Relaxed surfaces of V13Re2 (P-1)

Miller indices refer to the conventional cell with roughly a = 5.0 Å, b = 6.7 Å, c = 6.7 Å, alpha = 66.4°, beta = 82.1°, gamma = 81.8°. A slab's termination, or an adsorbate's site, needn't be the most stable one. Unless it was free, the lattice is the bulk crystal's, which may come from another functional.

A (320) slab (14 Re and 91 V atoms, net moment 2.6 μB), relaxed in r2SCAN:
105
Lattice="6.6938 0 0 0.0463 20.0525 0 0 0 23.5957" pbc="T T F"
V 0.665 1.981 7.338
V 5.979 4.736 7.332
V 1.972 5.96 7.345
V 4.809 7.418 7.326
V 0.614 15.409 7.31
V 3.506 16.575 7.308
V 6.121 18.057 7.339
V 2.059 19.315 7.336
V 0.653 8.651 7.352
V 3.421 10.058 7.385
V 6.08 11.364 7.375
V 2.11 12.853 7.352
V 4.772 14.016 7.366
Re 3.399 3.341 7.543
Re 4.663 0.598 7.564
Re 2.73 7.991 8.739
V 2.693 1.308 8.817
V 5.359 2.639 8.809
V 1.382 3.99 8.767
V 4.045 5.297 8.775
V 6.703 6.654 8.779
V 5.431 9.364 8.783
Re 1.405 10.721 8.779
V 4.101 12.025 8.774
V 0.067 13.404 8.792
V 2.749 14.71 8.808
V 5.416 16.043 8.817
V 1.404 17.36 8.789
V 4.056 18.695 8.827
V 6.735 20.041 8.799
V 0.69 1.991 10.314
V 6.066 4.661 10.289
V 2.042 6.004 10.283
V 4.735 7.346 10.275
V 0.743 8.682 10.278
V 3.418 10.014 10.263
V 6.102 11.346 10.279
V 2.088 12.666 10.27
V 4.747 14.015 10.298
Re 0.738 15.353 10.313
V 3.417 16.69 10.299
Re 6.087 18.045 10.325
V 2.079 19.367 10.315
V 4.693 0.667 10.376
V 3.378 3.332 10.36
V 2.68 1.323 11.833
Re 5.401 2.644 11.815
V 1.386 4 11.798
Re 4.065 5.355 11.781
V 0.092 6.676 11.763
V 2.735 8.04 11.791
V 5.428 9.341 11.782
V 1.401 10.689 11.809
V 4.097 12.021 11.79
V 0.063 13.36 11.797
V 2.755 14.692 11.799
V 5.415 16.031 11.806
V 1.418 17.363 11.787
V 4.085 18.71 11.813
V 0.084 20.012 11.804
V 6.088 4.667 13.235
V 4.773 7.332 13.219
V 4.731 0.653 13.321
V 0.73 1.995 13.312
V 3.4 3.338 13.307
V 2.083 6.009 13.282
V 0.739 8.685 13.28
Re 3.426 10.007 13.27
V 6.095 11.361 13.297
Re 2.081 12.698 13.283
V 4.766 14.037 13.298
V 0.73 15.386 13.326
V 3.411 16.706 13.316
V 6.095 18.038 13.332
V 2.076 19.369 13.318
V 2.764 1.345 14.817
V 5.421 2.702 14.821
V 1.39 4.009 14.828
V 4.107 5.36 14.787
V 0.08 6.691 14.778
V 2.778 8.011 14.797
V 5.456 9.356 14.769
V 1.415 10.692 14.807
V 4.097 12.009 14.778
V 0.07 13.342 14.788
V 2.751 14.648 14.803
V 5.411 16.027 14.822
Re 1.414 17.331 14.817
V 4.081 18.688 14.813
Re 0.042 0.009 14.857
Re 4.803 7.401 16.032
Re 6.068 4.658 16.053
V 4.74 14.036 16.23
V 0.709 15.198 16.244
V 3.433 16.687 16.22
V 6.091 17.993 16.211
V 2.165 19.401 16.244
V 4.657 0.582 16.27
V 0.8 2.039 16.251
V 3.488 3.263 16.264
V 2.107 6.018 16.257
V 0.76 8.737 16.259
V 3.391 9.994 16.257
V 6.006 11.477 16.287
V 2.204 12.642 16.285

A (1-10) slab (6 Re and 39 V atoms, net moment 2.7 μB), relaxed in r2SCAN with the first 15 atoms held:
45
Lattice="6.6938 0 0 3.3228 8.2004 0 0 0 24.3767" pbc="T T F"
V 3.373 0.01 10.94
V 1.336 1.628 11.024
V 6.024 3.271 10.983
V 4.016 4.919 10.982
V 8.702 6.568 10.982
V 6.015 0.542 12.194
V 4.024 2.188 12.2
V 2.022 3.846 12.189
Re 6.691 5.473 12.217
V 4.679 7.101 12.206
Re 2.034 1.084 13.408
V 6.703 2.71 13.436
V 4.701 4.369 13.425
V 2.71 6.015 13.431
V 7.368 7.656 13.419
V 4.753 1.592 7.441
V 2.739 3.24 7.385
V 7.378 4.888 7.421
V 5.415 6.514 7.435
V 3.396 8.128 7.405
V 7.987 7.128 8.541
Re 2.672 0.561 8.55
V 7.361 2.187 8.583
V 5.321 3.851 8.558
V 3.317 5.484 8.57
V 5.403 1.087 9.733
V 3.378 2.731 9.74
Re 8.043 4.361 9.747
V 4.018 7.622 9.736
V 6.029 5.987 9.754
V 7.37 4.936 14.625
V 4.685 1.643 14.695
V 2.675 3.317 14.659
V 5.363 6.55 14.68
V 3.344 8.185 14.668
V 2.714 0.559 15.837
V 5.382 3.813 15.839
V 8.037 7.09 15.832
Re 7.388 2.19 15.878
V 3.339 5.443 15.854
Re 5.97 6.053 16.888
V 5.353 1.134 16.97
V 3.266 2.823 16.992
V 7.902 4.461 16.988
V 4.015 7.665 16.994

A (01-1) slab (6 Re and 39 V atoms, net moment 2.5 μB), relaxed in r2SCAN with the first 15 atoms held:
45
Lattice="4.9644 0 0 -1.861 11.0436 0 0 0 24.3517" pbc="T T F"
V 0.385 7.36 10.945
Re -0.952 9.587 10.946
V 4.509 0.741 10.959
V 3.131 2.964 10.977
V 1.77 5.159 10.957
V 2.252 0.366 12.175
V 0.89 2.562 12.156
V -0.488 4.784 12.174
Re 3.112 6.982 12.187
V 1.775 9.209 12.188
V 4.956 0.002 13.399
V 3.586 2.209 13.391
V 2.189 4.394 13.406
V 0.898 6.654 13.392
V -0.499 8.839 13.407
V 1.322 1.81 7.398
V 3.674 6.116 7.384
V 2.277 8.4 7.372
V 0.862 10.625 7.404
Re 0.069 4.004 7.473
Re 4.013 1.475 8.528
V 2.735 3.692 8.528
V 1.333 5.871 8.548
V -0.036 8.086 8.505
V -1.443 10.338 8.535
V 1.814 1.118 9.698
V 0.445 3.321 9.728
V -0.921 5.506 9.737
V 2.676 7.715 9.697
V 1.274 9.898 9.69
V 1.318 1.85 14.628
Re -0.033 4.069 14.616
V 3.568 6.27 14.642
V 0.81 10.693 14.646
V 2.19 8.5 14.667
Re 4.048 1.448 15.839
V 2.692 3.643 15.844
V 1.334 5.863 15.806
V -0.036 8.073 15.805
V -1.42 10.299 15.819
V 1.757 1.203 16.961
V 0.37 3.346 16.963
V 4.01 5.574 16.986
V 2.637 7.794 16.959
V 1.219 10 16.987

A (10-1) slab (6 Re and 39 V atoms, net moment 2.6 μB), relaxed in r2SCAN with the first 15 atoms held:
45
Lattice="6.6908 0 0 3.3665 8.2097 0 0 0 24.3621" pbc="T T F"
V 6.741 8.191 10.938
V 5.363 1.646 10.964
V 7.378 3.285 10.973
V 2.703 4.925 10.982
V 4.691 6.59 11.008
Re 0.7 0.544 12.187
V 2.696 2.191 12.185
V 4.71 3.858 12.179
V 6.721 5.48 12.193
V 8.735 7.124 12.217
Re 4.687 1.102 13.416
V 6.709 2.732 13.387
V 2.032 4.376 13.411
V 4.043 5.998 13.424
V 6.057 7.665 13.419
V 1.975 1.591 7.402
V 3.967 3.245 7.426
V 5.997 4.861 7.392
V 8.013 6.52 7.424
V 9.978 8.168 7.398
V 4.056 0.558 8.542
Re 3.391 5.488 8.535
V 6.058 2.212 8.566
V 8.083 3.844 8.561
V 5.378 7.114 8.565
V 1.332 1.074 9.723
V 3.347 2.704 9.721
V 5.359 4.359 9.742
V 9.373 7.656 9.729
Re 7.363 6.017 9.758
V 4.062 3.283 14.602
V 6.037 4.931 14.629
V 0.034 0.018 14.677
V 2.046 1.669 14.681
V 8.047 6.574 14.683
V 4.024 0.559 15.823
V 6.054 2.219 15.847
Re 8.072 3.813 15.841
V 3.359 5.469 15.821
V 5.367 7.126 15.826
Re 5.401 4.455 16.883
V 1.464 1.16 17
V 3.506 2.86 16.955
V 7.365 6.006 16.964
V 9.411 7.713 16.984
